Relaxed structures: Cmcm ZrSi2(010) on R-3m Bi(01-12)

8 cells of ZrSi2(010) on 5 of Bi(01-12), with [10-1] along [4-3-11]; the film is strained by +2.9% and −2.4% in the plane and −0.1% along its normal. The learned potential PET-MAD placed the film on the substrate, for up to three pairs of terminations. DFT then relaxed up to 6 Å on each side of the interface, with the rest of the substrate held and the rest of the film rigid, and the same atoms of each slab alone.

The strained slab of Cmcm ZrSi2(010) alone (64 Si and 32 Zr atoms), relaxed in r2SCAN+rVV10:
96
Lattice="-9.0474 4.7916 0 -4.5237 -9.5832 0 0 0 25.6" pbc="T T F"
Si -7.877 -3.248 5.821
Si -1.092 -0.853 5.791
Si -3.353 -5.644 5.898
Si -5.615 1.543 5.915
Zr -4.488 -8.051 6.459
Zr -9.004 -5.635 6.464
Zr -5.623 -4.441 6.514
Zr -2.218 -3.237 6.459
Zr -10.131 -2.055 6.514
Zr -6.75 -0.862 6.464
Zr -3.34 0.338 6.513
Zr -7.89 2.749 6.513
Si -6.745 -6.843 7.196
Si -11.27 -4.446 7.202
Si -4.483 -2.051 7.202
Si -9.008 0.346 7.196
Si -4.866 -6.191 8.483
Si -9.388 -3.794 8.489
Si -6.365 -2.702 8.489
Si -2.603 -1.399 8.489
Si -10.887 -0.305 8.483
Si -7.129 0.997 8.483
Si -4.101 2.089 8.483
Si -8.626 4.486 8.489
Zr -6.215 -8.54 9.488
Zr -10.738 -6.145 9.486
Zr -7.276 -5.144 9.487
Zr -3.952 -3.75 9.486
Zr -11.801 -2.747 9.486
Zr -8.477 -1.352 9.487
Zr -5.015 -0.351 9.486
Zr -9.538 2.043 9.488
Si -4.484 -8.039 11.631
Si -6.746 -6.843 11.606
Si -9.008 -5.643 11.631
Si -3.353 -5.645 11.606
Si -11.27 -4.447 11.606
Si -5.615 -4.445 11.631
Si -7.877 -3.249 11.606
Si -2.222 -3.247 11.631
Si -4.484 -2.051 11.606
Si -10.139 -2.049 11.631
Si -6.746 -0.851 11.631
Si -1.091 -0.853 11.606
Si -9.008 0.345 11.606
Si -3.353 0.346 11.631
Si -5.615 1.542 11.606
Si -7.877 2.742 11.631
Zr -8.442 -7.439 13.756
Zr -5.049 -6.241 13.756
Zr -12.966 -5.043 13.756
Zr -9.573 -3.845 13.756
Zr -6.18 -2.648 13.756
Zr -2.788 -1.45 13.756
Zr -10.704 -0.252 13.756
Zr -7.311 0.946 13.756
Si -6.18 -8.637 14.539
Si -10.704 -6.241 14.539
Si -7.311 -5.043 14.539
Si -3.918 -3.845 14.539
Si -11.835 -2.648 14.539
Si -8.442 -1.45 14.539
Si -5.049 -0.252 14.539
Si -9.573 2.144 14.539
Si -4.484 -8.042 16.114
Si -9.008 -5.646 16.114
Si -5.615 -4.448 16.114
Si -2.222 -3.25 16.114
Si -10.139 -2.052 16.114
Si -6.746 -0.854 16.114
Si -3.353 0.344 16.114
Si -7.877 2.739 16.114
Zr -6.746 -6.846 16.834
Zr -3.353 -5.648 16.834
Zr -11.269 -4.45 16.834
Zr -7.877 -3.252 16.834
Zr -4.484 -2.054 16.834
Zr -1.091 -0.856 16.834
Zr -9.008 0.342 16.834
Zr -5.615 1.539 16.834
Si -6.18 -8.636 18.997
Si -8.444 -7.448 19.019
Si -5.051 -6.25 19.019
Si -10.704 -6.24 18.997
Si -12.967 -5.052 19.019
Si -7.311 -5.042 18.997
Si -9.575 -3.854 19.019
Si -3.919 -3.844 18.997
Si -6.182 -2.656 19.019
Si -11.835 -2.646 18.997
Si -2.789 -1.459 19.019
Si -8.442 -1.449 18.997
Si -10.706 -0.261 19.019
Si -5.049 -0.251 18.997
Si -7.313 0.937 19.019
Si -9.573 2.145 18.997

The interface (40 Bi, 64 Si and 32 Zr atoms), relaxed in r2SCAN+rVV10:
136
Lattice="-9.0474 4.7916 0 -4.5237 -9.5832 0 0 0 38.4" pbc="T T F"
Bi -9.057 -6.556 6.638
Bi -4.533 -6.556 6.638
Bi -9.057 -1.764 6.638
Bi -4.533 -1.764 6.638
Bi -9.057 3.027 6.638
Bi -11.318 -4.536 6.701
Bi -6.794 -4.536 6.701
Bi -2.271 -4.536 6.701
Bi -6.794 0.256 6.701
Bi -2.271 0.256 6.701
Bi -9.055 -6.973 9.714
Bi -4.531 -6.974 9.714
Bi -9.055 -2.182 9.714
Bi -4.531 -2.182 9.714
Bi -9.055 2.61 9.714
Bi -11.317 -4.241 9.751
Bi -6.793 -4.241 9.751
Bi -2.27 -4.241 9.751
Bi -6.793 0.551 9.751
Bi -2.27 0.551 9.751
Bi -9.013 -1.825 12.92
Bi -11.29 -4.574 12.986
Bi -4.492 -1.836 12.97
Bi -2.237 0.173 12.972
Bi -8.972 2.92 13.037
Bi -9.017 -6.649 13.085
Bi -4.469 -6.64 13.065
Bi -6.773 -4.616 13.088
Bi -2.27 -4.57 13.114
Bi -6.785 0.233 13.081
Bi -9.07 -2.1 16.121
Bi -2.306 0.398 16.179
Bi -11.279 -4.423 16.26
Bi -4.52 -2.072 16.253
Bi -6.783 -4.203 16.367
Bi -8.994 2.899 16.444
Bi -4.616 -7.024 16.511
Bi -6.976 0.267 16.519
Bi -9.113 -6.826 16.666
Bi -2.366 -4.42 16.683
Si -12.084 -3.633 18.793
Si -8.655 -2.46 18.83
Si -5.281 -1.243 18.808
Si -1.859 -0.083 18.85
Si -9.756 1.171 18.817
Si -6.422 2.282 18.841
Si -7.516 -6.011 18.866
Si -4.146 -4.903 18.924
Zr -5.272 -7.263 19.637
Zr -9.814 -4.857 19.589
Zr -6.398 -3.642 19.616
Zr -3.02 -2.466 19.594
Zr -10.899 -1.252 19.627
Zr -7.527 -0.083 19.634
Zr -4.112 1.136 19.61
Zr -8.654 3.537 19.622
Si -4.698 -9.048 21.738
Si -9.225 -6.652 21.709
Si -11.473 -5.451 21.75
Si -5.828 -5.449 21.728
Si -8.095 -4.258 21.748
Si -2.438 -4.259 21.715
Si -10.352 -3.064 21.722
Si -6.96 -1.864 21.737
Si -3.566 -0.667 21.722
Si -8.088 1.734 21.727
Si -6.972 -7.857 21.765
Si -3.566 -6.652 21.759
Si -4.69 -3.055 21.754
Si -1.31 -1.866 21.751
Si -9.229 -0.664 21.765
Si -5.821 0.541 21.755
Zr -7.525 -6.054 23.91
Zr -4.132 -4.856 23.91
Zr -12.049 -3.658 23.91
Zr -8.656 -2.46 23.91
Zr -5.263 -1.262 23.91
Zr -1.87 -0.064 23.91
Zr -9.787 1.134 23.91
Zr -6.394 2.332 23.91
Si -5.263 -7.252 24.693
Si -9.787 -4.856 24.693
Si -6.394 -3.658 24.693
Si -3.001 -2.46 24.693
Si -10.918 -1.262 24.693
Si -7.525 -0.064 24.693
Si -4.132 1.134 24.693
Si -8.656 3.53 24.693
Si -6.959 -7.853 26.251
Si -3.566 -6.655 26.251
Si -11.482 -5.457 26.251
Si -8.09 -4.259 26.251
Si -4.697 -3.061 26.251
Si -1.304 -1.863 26.251
Si -9.221 -0.665 26.251
Si -5.828 0.533 26.251
Zr -4.697 -9.05 27.034
Zr -9.22 -6.654 27.034
Zr -5.828 -5.457 27.034
Zr -2.435 -4.259 27.034
Zr -10.351 -3.061 27.034
Zr -6.958 -1.863 27.034
Zr -3.566 -0.665 27.034
Zr -8.089 1.731 27.034
Si -5.264 -7.255 29.164
Si -7.524 -6.051 29.202
Si -9.788 -4.859 29.164
Si -4.132 -4.853 29.202
Si -12.048 -3.656 29.202
Si -6.395 -3.661 29.164
Si -8.655 -2.458 29.202
Si -3.002 -2.463 29.164
Si -10.919 -1.265 29.164
Si -5.263 -1.26 29.202
Si -7.526 -0.068 29.164
Si -1.87 -0.062 29.202
Si -9.786 1.136 29.202
Si -4.133 1.13 29.164
Si -6.394 2.334 29.202
Si -8.657 3.526 29.164
Zr -6.963 -7.853 31.293
Zr -3.57 -6.655 31.293
Zr -11.487 -5.457 31.293
Zr -8.094 -4.259 31.293
Zr -4.701 -3.061 31.293
Zr -1.308 -1.863 31.293
Zr -9.225 -0.665 31.293
Zr -5.832 0.533 31.293
Si -4.702 -9.051 31.875
Si -9.226 -6.655 31.875
Si -5.833 -5.457 31.875
Si -2.441 -4.26 31.875
Si -10.357 -3.062 31.875
Si -6.964 -1.864 31.875
Si -3.571 -0.666 31.875
Si -8.095 1.73 31.875

The strained slab of Cmcm ZrSi2(010) alone (64 Si and 32 Zr atoms), relaxed in r2SCAN+rVV10:
96
Lattice="-9.0474 4.7916 0 -4.5237 -9.5832 0 0 0 25.92" pbc="T T F"
Si -7.496 -6.045 6.545
Si -4.104 -4.847 6.545
Si -12.02 -3.649 6.545
Si -8.627 -2.451 6.545
Si -5.234 -1.253 6.545
Si -1.842 -0.055 6.545
Si -9.758 1.142 6.545
Si -6.365 2.34 6.545
Zr -5.234 -7.243 7.124
Zr -9.758 -4.847 7.124
Zr -6.365 -3.649 7.124
Zr -2.972 -2.451 7.124
Zr -10.889 -1.253 7.124
Zr -7.496 -0.056 7.124
Zr -4.103 1.142 7.124
Zr -8.627 3.538 7.124
Si -4.669 -9.04 9.239
Si -9.193 -6.644 9.239
Si -5.8 -5.446 9.239
Si -2.407 -4.248 9.239
Si -10.323 -3.05 9.239
Si -6.931 -1.852 9.239
Si -3.538 -0.655 9.239
Si -8.062 1.741 9.239
Si -6.931 -7.843 9.267
Si -3.538 -6.645 9.267
Si -11.454 -5.447 9.267
Si -8.062 -4.249 9.267
Si -4.669 -3.051 9.267
Si -1.276 -1.853 9.267
Si -9.192 -0.655 9.267
Si -5.8 0.543 9.267
Zr -7.496 -6.045 11.398
Zr -4.103 -4.848 11.398
Zr -12.02 -3.65 11.398
Zr -8.627 -2.452 11.398
Zr -5.234 -1.254 11.398
Zr -1.841 -0.056 11.398
Zr -9.758 1.142 11.398
Zr -6.365 2.34 11.398
Si -5.234 -7.243 12.181
Si -9.758 -4.848 12.181
Si -6.365 -3.65 12.181
Si -2.972 -2.452 12.181
Si -10.889 -1.254 12.181
Si -7.496 -0.056 12.181
Si -4.103 1.142 12.181
Si -8.627 3.538 12.181
Si -6.93 -7.845 13.738
Si -3.537 -6.647 13.738
Si -11.454 -5.449 13.738
Si -8.061 -4.251 13.738
Si -4.668 -3.053 13.738
Si -1.275 -1.855 13.738
Si -9.192 -0.657 13.738
Si -5.799 0.541 13.738
Zr -4.668 -9.042 14.522
Zr -9.191 -6.646 14.522
Zr -5.799 -5.448 14.522
Zr -2.406 -4.25 14.522
Zr -10.322 -3.053 14.522
Zr -6.93 -1.855 14.522
Zr -3.537 -0.657 14.522
Zr -8.06 1.739 14.522
Si -5.235 -7.247 16.651
Si -7.496 -6.043 16.69
Si -9.759 -4.851 16.651
Si -4.103 -4.845 16.69
Si -6.366 -3.653 16.651
Si -12.019 -3.647 16.69
Si -2.973 -2.455 16.651
Si -8.626 -2.449 16.69
Si -10.89 -1.257 16.651
Si -5.234 -1.252 16.69
Si -7.497 -0.059 16.651
Si -1.841 -0.054 16.69
Si -9.757 1.144 16.69
Si -4.104 1.139 16.651
Si -6.365 2.342 16.69
Si -8.628 3.534 16.651
Zr -6.934 -7.844 18.781
Zr -3.541 -6.646 18.781
Zr -11.458 -5.449 18.781
Zr -8.065 -4.251 18.781
Zr -4.672 -3.053 18.781
Zr -1.28 -1.855 18.781
Zr -9.196 -0.657 18.781
Zr -5.803 0.541 18.781
Si -4.673 -9.043 19.363
Si -9.197 -6.647 19.363
Si -5.804 -5.449 19.363
Si -2.412 -4.251 19.363
Si -10.328 -3.054 19.363
Si -6.935 -1.856 19.363
Si -3.543 -0.658 19.363
Si -8.066 1.738 19.363

The interface (40 Bi, 64 Si and 32 Zr atoms), relaxed in r2SCAN+rVV10:
136
Lattice="-9.0474 4.7916 0 -4.5237 -9.5832 0 0 0 38.4" pbc="T T F"
Bi -9.057 -6.556 6.715
Bi -4.533 -6.556 6.715
Bi -9.057 -1.764 6.715
Bi -4.533 -1.764 6.715
Bi -9.057 3.027 6.715
Bi -11.318 -4.536 6.778
Bi -6.794 -4.536 6.778
Bi -2.271 -4.536 6.778
Bi -6.794 0.256 6.778
Bi -2.271 0.256 6.778
Bi -9.055 -6.973 9.791
Bi -4.531 -6.974 9.791
Bi -11.317 -4.241 9.829
Bi -6.793 -4.241 9.829
Bi -2.27 -4.241 9.829
Bi -9.055 -2.182 9.791
Bi -4.531 -2.182 9.791
Bi -6.793 0.551 9.829
Bi -2.27 0.551 9.829
Bi -9.055 2.61 9.791
Bi -9.066 -6.608 13.053
Bi -4.519 -6.611 13.069
Bi -11.323 -4.557 13.143
Bi -6.819 -4.59 13.076
Bi -2.268 -4.595 13.093
Bi -4.514 -1.858 13.108
Bi -9.018 -1.825 13.051
Bi -6.773 0.194 13.08
Bi -2.294 0.182 13.086
Bi -9.021 2.989 13.06
Bi -8.891 -6.956 16.414
Bi -4.662 -6.587 16.43
Bi -6.978 -4.511 16.41
Bi -8.859 -1.827 16.408
Bi -11.177 0.247 16.433
Bi -6.939 0.613 16.42
Bi -2.062 0.576 16.391
Bi -9.245 2.662 16.38
Bi -11.318 -4.363 17.267
Bi -4.521 -1.985 17.269
Si -6.239 -8.608 19.166
Si -8.495 -7.35 19.178
Si -5.09 -6.173 19.186
Si -7.331 -4.939 19.178
Si -8.508 -1.412 19.177
Si -10.75 -0.176 19.188
Si -7.346 1.003 19.183
Si -9.599 2.261 19.161
Si -13.104 -5.007 19.338
Si -3.966 -3.902 19.311
Si -9.516 -3.734 19.343
Si -6.323 -2.613 19.343
Si -11.874 -2.446 19.311
Si -2.735 -1.342 19.338
Si -5.093 -0.05 19.306
Si -6.224 3.285 19.306
Zr -4.524 -7.952 21.376
Zr -9.053 -5.582 21.382
Zr -5.668 -4.368 21.407
Zr -2.267 -3.187 21.376
Zr -10.17 -1.98 21.407
Zr -6.787 -0.767 21.382
Zr -3.384 0.417 21.394
Zr -7.932 2.82 21.395
Si -6.789 -6.77 22.167
Si -3.396 -5.569 22.158
Si -11.314 -4.372 22.156
Si -7.92 -3.174 22.166
Si -4.525 -1.976 22.156
Si -1.134 -0.778 22.163
Si -9.05 0.422 22.167
Si -5.658 1.618 22.158
Si -8.485 -7.367 23.737
Si -5.092 -6.169 23.737
Si -13.009 -4.971 23.737
Si -9.616 -3.773 23.737
Si -6.223 -2.575 23.737
Si -2.831 -1.377 23.737
Si -10.747 -0.179 23.737
Si -7.354 1.019 23.737
Zr -6.223 -8.564 24.521
Zr -10.747 -6.168 24.521
Zr -7.354 -4.971 24.521
Zr -3.961 -3.773 24.521
Zr -11.878 -2.575 24.521
Zr -8.485 -1.377 24.521
Zr -5.092 -0.179 24.521
Zr -9.616 2.217 24.521
Si -6.79 -6.768 26.646
Si -3.397 -5.57 26.646
Si -11.313 -4.372 26.646
Si -7.921 -3.174 26.646
Si -4.528 -1.977 26.646
Si -1.135 -0.779 26.646
Si -9.052 0.419 26.646
Si -5.659 1.617 26.646
Si -4.528 -7.964 26.671
Si -9.051 -5.568 26.671
Si -5.659 -4.37 26.671
Si -2.266 -3.172 26.671
Si -10.182 -1.975 26.671
Si -6.79 -0.777 26.671
Si -3.397 0.421 26.671
Si -7.921 2.817 26.671
Zr -8.486 -7.366 28.771
Zr -5.093 -6.168 28.771
Zr -13.01 -4.97 28.771
Zr -9.617 -3.772 28.771
Zr -6.224 -2.575 28.771
Zr -2.832 -1.377 28.771
Zr -10.748 -0.179 28.771
Zr -7.355 1.019 28.771
Si -6.225 -8.564 29.674
Si -10.748 -6.168 29.674
Si -7.356 -4.97 29.674
Si -3.963 -3.772 29.674
Si -11.879 -2.574 29.674
Si -8.487 -1.376 29.674
Si -5.094 -0.179 29.674
Si -9.618 2.217 29.674
Si -4.528 -7.966 31.374
Si -9.052 -5.57 31.374
Si -5.659 -4.372 31.374
Si -2.266 -3.174 31.374
Si -10.182 -1.976 31.374
Si -6.79 -0.778 31.374
Si -3.397 0.42 31.374
Si -7.921 2.815 31.374
Zr -6.792 -6.766 31.689
Zr -3.4 -5.568 31.689
Zr -11.316 -4.37 31.689
Zr -7.923 -3.172 31.689
Zr -4.53 -1.975 31.689
Zr -1.138 -0.777 31.689
Zr -9.054 0.421 31.689
Zr -5.661 1.619 31.689

The strained slab of Cmcm ZrSi2(010) alone (64 Si and 32 Zr atoms), relaxed in r2SCAN+rVV10:
96
Lattice="-9.0474 4.7916 0 -4.5237 -9.5832 0 0 0 25.6" pbc="T T F"
Si -6.226 -8.561 6.537
Si -10.75 -6.165 6.537
Si -7.357 -4.967 6.537
Si -3.965 -3.769 6.537
Si -11.881 -2.571 6.537
Si -8.488 -1.374 6.537
Si -5.095 -0.176 6.537
Si -9.619 2.22 6.537
Si -8.484 -7.357 6.577
Si -5.091 -6.159 6.577
Si -13.008 -4.962 6.577
Si -9.615 -3.764 6.577
Si -6.222 -2.566 6.577
Si -2.83 -1.368 6.577
Si -10.746 -0.17 6.577
Si -7.353 1.028 6.577
Zr -4.529 -7.958 8.787
Zr -9.052 -5.562 8.787
Zr -5.659 -4.364 8.787
Zr -2.267 -3.167 8.787
Zr -10.183 -1.969 8.787
Zr -6.79 -0.771 8.787
Zr -3.398 0.427 8.787
Zr -7.921 2.823 8.787
Si -6.79 -6.76 9.455
Si -3.397 -5.562 9.455
Si -11.314 -4.364 9.455
Si -7.921 -3.166 9.455
Si -4.529 -1.969 9.455
Si -1.136 -0.771 9.455
Si -9.052 0.427 9.455
Si -5.659 1.625 9.455
Si -8.487 -7.359 11.065
Si -5.094 -6.162 11.065
Si -13.011 -4.964 11.065
Si -9.618 -3.766 11.065
Si -6.225 -2.568 11.065
Si -2.832 -1.37 11.065
Si -10.749 -0.172 11.065
Si -7.356 1.026 11.065
Zr -6.225 -8.557 11.848
Zr -10.748 -6.161 11.848
Zr -7.356 -4.963 11.848
Zr -3.963 -3.765 11.848
Zr -11.879 -2.567 11.848
Zr -8.486 -1.37 11.848
Zr -5.094 -0.172 11.848
Zr -9.617 2.224 11.848
Si -4.529 -7.957 13.998
Si -6.791 -6.761 13.973
Si -9.053 -5.561 13.998
Si -3.398 -5.563 13.973
Si -11.315 -4.365 13.973
Si -5.66 -4.363 13.998
Si -7.922 -3.167 13.973
Si -2.268 -3.165 13.998
Si -10.184 -1.967 13.998
Si -4.529 -1.969 13.973
Si -6.791 -0.769 13.998
Si -1.137 -0.771 13.973
Si -9.053 0.427 13.973
Si -3.398 0.429 13.998
Si -5.66 1.625 13.973
Si -7.922 2.824 13.998
Zr -8.488 -7.359 16.098
Zr -5.095 -6.161 16.098
Zr -13.011 -4.963 16.098
Zr -9.619 -3.765 16.098
Zr -6.226 -2.567 16.098
Zr -2.833 -1.369 16.098
Zr -10.75 -0.171 16.098
Zr -7.357 1.027 16.098
Si -6.226 -8.556 17.001
Si -10.75 -6.161 17.001
Si -7.357 -4.963 17.001
Si -3.965 -3.765 17.001
Si -11.881 -2.567 17.001
Si -8.488 -1.369 17.001
Si -5.095 -0.171 17.001
Si -9.619 2.225 17.001
Si -4.529 -7.959 18.702
Si -9.053 -5.563 18.702
Si -5.66 -4.365 18.702
Si -2.268 -3.167 18.702
Si -10.184 -1.969 18.702
Si -6.791 -0.771 18.702
Si -3.399 0.427 18.702
Si -7.922 2.823 18.702
Zr -6.794 -6.759 19.016
Zr -3.401 -5.561 19.016
Zr -11.318 -4.363 19.016
Zr -7.925 -3.165 19.016
Zr -4.532 -1.967 19.016
Zr -1.139 -0.769 19.016
Zr -9.056 0.429 19.016
Zr -5.663 1.626 19.016
